Relaxed crystal structures

Sc2Al4O9 (P-3c1), relaxed in HSE06:
{"group": "P-3c1", "cell": {"a": 4.946, "c": 13.436}, "sites": [["Sc", "4c", 0, 0, 0.3585], ["Al", "4d", "1/3", "2/3", 0.0157], ["Al", "4d", "1/3", "2/3", 0.3132], ["O", "6f", 0.3251, 0, 0.25], ["O", "12g", 0.973, 0.3593, 0.5806]]}

Ga2Al4O9 (C2/c), relaxed in HSE06:
{"group": "I2/a", "cell": {"a": 7.105, "b": 14.489, "c": 5.185, "beta": 95.61}, "sites": [["Ga", "8f", 0.3584, 0.3343, 0.2921], ["Al", "8f", 0.3523, -0.0001, 0.297], ["Al", "8f", 0.349, 0.6656, 0.2925], ["O", "4e", 0.25, 0.4027, 0], ["O", "4e", 0.25, 0.0603, 0], ["O", "4e", 0.25, 0.7318, 0], ["O", "8f", 0.4045, 0.9486, 0.6502], ["O", "8f", 0.4091, 0.2849, 0.6575], ["O", "8f", 0.3948, 0.614, 0.6515]]}

Ga2Al4O9 (C2/c), relaxed in HSE06:
{"group": "I2/a", "cell": {"a": 21.296, "b": 4.827, "c": 5.186, "beta": 95.62}, "sites": [["Ga", "8f", 0.1184, 0.0001, 0.2845], ["Al", "8f", 0.4516, -0.0001, 0.3009], ["Al", "8f", 0.7833, -0.0002, 0.2952], ["O", "4e", 0.25, 0.8042, 0], ["O", "8f", 0.0804, 0.3051, 0.4914], ["O", "8f", 0.1353, 0.8611, 0.6616], ["O", "8f", 0.4685, 0.8386, 0.6463], ["O", "8f", 0.7989, 0.8432, 0.6505]]}

Ga2Al4O9 (C2/m), relaxed in HSE06:
{"group": "C2/m", "cell": {"a": 11.94, "b": 8.82, "c": 5.687, "beta": 104.24}, "sites": [["Ga", "8j", 0.0908, 0.3323, 0.7959], ["Al", "4i", 0.0907, 0, 0.7967], ["Al", "4i", 0.3389, 0, 0.6812], ["Al", "8j", 0.3414, 0.3348, 0.6824], ["O", "4i", 0.1613, 0, 0.1086], ["O", "8j", 0.1637, 0.3324, 0.1175], ["O", "4i", 0.5015, 0, 0.2601], ["O", "8j", 0.4982, 0.339, 0.2585], ["O", "4i", 0.8273, 0, 0.4317], ["O", "8j", 0.8241, 0.3343, 0.4383]]}
